Relaxed structures: P63/mmc Ru(0001) on Fm-3m Co2MnSi(111)

7 cells of Ru(0001) on 3 of Co2MnSi(111), with [1-540] along [1-21]; the film is strained by −4.4% and −4.4% in the plane and +2.1% along its normal. The learned potential PET-MAD placed the film on the substrate, for up to three pairs of terminations. DFT then relaxed up to 6 Å on each side of the interface, with the rest of the substrate held and the rest of the film rigid, and the same atoms of each slab alone.

The interface (24 Co, 12 Mn, 42 Ru and 12 Si atoms), relaxed in r2SCAN+rVV10:
90
Lattice="0 6.8255 0 -5.9111 -3.4128 0 0 0 38.4" pbc="T T F"
Co -3.941 0 6.825
Co 0 0 6.825
Co -1.97 3.413 6.825
Si -3.941 -2.275 7.629
Si -1.97 1.138 7.629
Si 0 4.55 7.629
Co -1.97 -1.138 8.433
Co -3.941 2.275 8.433
Co 0 2.275 8.433
Mn -3.941 0 9.238
Mn 0 0 9.238
Mn -1.97 3.413 9.238
Co -3.941 -2.275 10.042
Co -1.97 1.138 10.042
Co 0 4.55 10.042
Si -1.97 -1.138 10.847
Si -3.941 2.275 10.847
Si 0 2.275 10.847
Co -3.941 0 11.651
Co 0 0 11.651
Co -1.97 3.413 11.651
Mn -3.941 -2.275 12.455
Mn -1.97 1.138 12.455
Mn 0 4.55 12.455
Co -1.97 -1.138 13.26
Co -3.941 2.275 13.26
Co 0 2.275 13.26
Si -3.938 0.003 14.05
Si -0.003 0.001 14.05
Si -1.969 3.41 14.05
Co -3.941 -2.275 14.858
Co -1.97 1.138 14.875
Co 0 4.55 14.858
Mn -1.979 -1.132 15.687
Mn -3.932 2.28 15.685
Mn 0 2.266 15.687
Co -3.946 0.007 16.465
Co -1.963 3.413 16.464
Co -0.003 6.82 16.464
Si -3.942 -2.275 17.234
Si -0.002 4.552 17.189
Si -1.971 1.139 17.312
Co -2.121 -1.048 18.168
Co -0.003 2.104 18.169
Co -3.792 2.361 18.162
Mn -4.212 0.133 18.823
Mn -5.89 3.114 18.822
Mn -1.728 3.582 18.821
Ru -1.974 1.141 19.95
Ru -4.486 1.637 20.798
Ru -0.283 3.066 20.794
Ru -1.148 5.54 20.797
Ru -5.368 -2.692 20.924
Ru -3.591 -0.827 20.927
Ru -2.867 3.525 20.924
Ru -3.943 -2.275 23.049
Ru -2.229 -0.304 23.021
Ru -4.785 0.168 22.967
Ru -0.596 1.636 23.015
Ru -3.095 2.083 23.017
Ru -5.636 2.601 22.966
Ru -1.407 4.059 22.966
Ru -5.355 -2.765 25.177
Ru -3.663 -0.808 25.172
Ru -1.973 1.137 25.168
Ru -4.512 1.629 25.174
Ru -0.278 3.091 25.169
Ru -2.813 3.573 25.177
Ru -1.129 5.518 25.172
Ru -3.942 -2.274 27.365
Ru -2.253 -0.324 27.365
Ru -4.786 0.163 27.365
Ru -0.564 1.626 27.365
Ru -3.097 2.113 27.365
Ru -5.631 2.601 27.365
Ru -1.408 4.064 27.365
Ru -5.348 -2.761 29.546
Ru -3.659 -0.811 29.546
Ru -1.97 1.139 29.546
Ru -4.503 1.627 29.546
Ru -0.281 3.089 29.546
Ru -2.814 3.577 29.546
Ru -1.125 5.527 29.546
Ru -3.941 -2.275 31.666
Ru -2.252 -0.325 31.666
Ru -4.785 0.162 31.666
Ru -0.563 1.625 31.666
Ru -3.096 2.113 31.666
Ru -5.63 2.6 31.666
Ru -1.407 4.063 31.666

The strained slab of P63/mmc Ru(0001) alone (42 Ru atoms), relaxed in r2SCAN+rVV10:
42
Lattice="0 6.8255 0 -5.9111 -3.4128 0 0 0 24" pbc="T T F"
Ru -5.346 -2.769 6.602
Ru -3.657 -0.819 6.602
Ru -1.968 1.131 6.602
Ru -4.502 1.619 6.602
Ru -0.279 3.081 6.602
Ru -2.813 3.569 6.602
Ru -1.124 5.519 6.602
Ru -2.25 -0.328 8.713
Ru -4.783 0.159 8.714
Ru -0.561 1.622 8.713
Ru -3.094 2.109 8.714
Ru -5.627 2.597 8.714
Ru -1.405 4.059 8.714
Ru -3.939 4.547 8.713
Ru -5.348 -2.768 10.883
Ru -3.659 -0.818 10.883
Ru -1.97 1.132 10.883
Ru -4.503 1.62 10.883
Ru -0.281 3.082 10.883
Ru -2.814 3.57 10.883
Ru -1.125 5.52 10.883
Ru -2.25 -0.328 13.083
Ru -4.783 0.159 13.083
Ru -0.561 1.622 13.083
Ru -3.095 2.109 13.083
Ru -5.628 2.597 13.083
Ru -1.406 4.059 13.083
Ru -3.939 4.547 13.083
Ru -5.345 -2.765 15.264
Ru -3.656 -0.815 15.264
Ru -1.967 1.135 15.264
Ru -4.5 1.623 15.264
Ru -0.278 3.085 15.264
Ru -2.812 3.573 15.264
Ru -1.123 5.523 15.264
Ru -2.249 -0.329 17.384
Ru -4.782 0.158 17.384
Ru -0.56 1.621 17.384
Ru -3.094 2.109 17.384
Ru -5.627 2.596 17.384
Ru -1.405 4.059 17.384
Ru -3.938 4.546 17.384

The interface (24 Co, 12 Mn, 42 Ru and 12 Si atoms), relaxed in r2SCAN+rVV10:
90
Lattice="0 6.8255 0 -5.9111 -3.4128 0 0 0 38.4" pbc="T T F"
Si -3.941 -2.275 6.796
Si -1.97 1.138 6.796
Si 0 4.55 6.796
Co -1.97 -1.138 7.6
Co -3.941 2.275 7.6
Co 0 2.275 7.6
Mn -3.941 0 8.405
Mn 0 0 8.405
Mn -1.97 3.413 8.405
Co -3.941 -2.275 9.209
Co -1.97 1.138 9.209
Co 0 4.55 9.209
Si -1.97 -1.138 10.014
Si -3.941 2.275 10.014
Si 0 2.275 10.014
Co -3.941 0 10.818
Co 0 0 10.818
Co -1.97 3.413 10.818
Mn -3.941 -2.275 11.622
Mn -1.97 1.138 11.622
Mn 0 4.55 11.622
Co -1.97 -1.138 12.427
Co -3.941 2.275 12.427
Co 0 2.275 12.427
Si -3.941 0 13.231
Si 0 0 13.231
Si -1.97 3.413 13.231
Co -3.942 -2.273 14.036
Co -1.97 1.138 14.035
Co -0.001 4.549 14.035
Mn -3.942 2.276 14.836
Mn -1.971 -1.137 14.852
Mn -0.001 2.276 14.85
Co -3.932 0.005 15.646
Co -1.98 3.42 15.645
Co -0.002 6.816 15.645
Si -3.956 -2.266 16.402
Si -1.956 1.146 16.402
Si -0.002 4.534 16.401
Co -3.942 2.276 17.207
Co -0.001 2.276 17.227
Co -1.971 -1.137 17.288
Mn -3.892 0.085 18.113
Mn -5.866 3.327 18.114
Mn -2.071 3.416 18.113
Co -4.046 -2.166 18.683
Co -1.828 1.174 18.684
Co -0.043 4.408 18.682
Ru -1.977 -1.137 19.937
Ru -4.512 -0.636 20.613
Ru -0.266 0.804 20.614
Ru -1.146 3.236 20.609
Ru -2.851 1.269 20.779
Ru -5.358 1.827 20.777
Ru -3.623 3.721 20.778
Ru -4.788 -2.11 22.814
Ru -3.103 -0.195 22.83
Ru -5.641 0.319 22.813
Ru -1.406 1.779 22.812
Ru -2.231 4.235 22.833
Ru -0.593 6.186 22.827
Ru -3.945 2.271 22.9
Ru -4.511 -0.651 25.003
Ru -0.283 0.807 25.003
Ru -2.815 1.291 25.007
Ru -5.359 1.781 25.006
Ru -1.133 3.242 25.003
Ru -3.663 3.739 25.004
Ru -1.975 5.683 24.993
Ru -4.788 -2.117 27.197
Ru -3.099 -0.167 27.197
Ru -5.633 0.32 27.197
Ru -1.41 1.783 27.197
Ru -3.944 2.271 27.197
Ru -2.255 4.221 27.197
Ru -0.566 6.171 27.197
Ru -4.505 -0.654 29.378
Ru -0.283 0.809 29.378
Ru -2.816 1.296 29.378
Ru -5.35 1.784 29.378
Ru -1.127 3.247 29.378
Ru -3.661 3.734 29.378
Ru -1.972 5.684 29.378
Ru -4.787 -2.118 31.498
Ru -3.098 -0.168 31.498
Ru -5.632 0.32 31.498
Ru -1.409 1.782 31.498
Ru -3.943 2.27 31.498
Ru -2.254 4.22 31.498
Ru -0.565 6.17 31.498

The slab of Fm-3m Co2MnSi(111) alone (24 Co, 12 Mn and 12 Si atoms), relaxed in r2SCAN+rVV10:
48
Lattice="0 6.8255 0 -5.9111 -3.4128 0 0 0 25.6" pbc="T T F"
Co -3.941 -2.275 6.767
Co -1.97 1.138 6.767
Co 0 4.55 6.767
Mn -1.97 -1.138 7.571
Mn -3.941 2.275 7.571
Mn 0 2.275 7.571
Co -3.941 0 8.376
Co 0 0 8.376
Co -1.97 3.413 8.376
Si -3.941 -2.275 9.18
Si -1.97 1.138 9.18
Si 0 4.55 9.18
Co -1.97 -1.138 9.985
Co -3.941 2.275 9.985
Co 0 2.275 9.985
Mn -3.941 0 10.789
Mn 0 0 10.789
Mn -1.97 3.413 10.789
Co -3.941 -2.275 11.593
Co -1.97 1.138 11.593
Co 0 4.55 11.593
Si -1.97 -1.138 12.398
Si -3.941 2.275 12.398
Si 0 2.275 12.398
Co -3.941 0 13.202
Co 0 0 13.202
Co -1.97 3.413 13.202
Mn -3.942 -2.274 13.991
Mn -1.972 1.138 13.991
Mn -0.001 4.551 13.991
Co -1.974 -1.136 14.833
Co -3.944 2.277 14.833
Co -0.004 2.277 14.833
Si -3.945 0.003 15.61
Si -0.004 0.003 15.61
Si -1.975 3.415 15.61
Co -3.947 -2.272 16.361
Co -1.976 1.141 16.361
Co -0.006 4.554 16.361
Mn -1.977 -1.133 17.368
Mn -3.947 2.279 17.368
Mn -0.007 2.279 17.368
Co -3.948 0.005 17.956
Co -0.008 0.005 17.956
Co -1.978 3.417 17.956
Si -3.949 -2.27 18.624
Si -1.979 1.143 18.624
Si -0.008 4.555 18.624
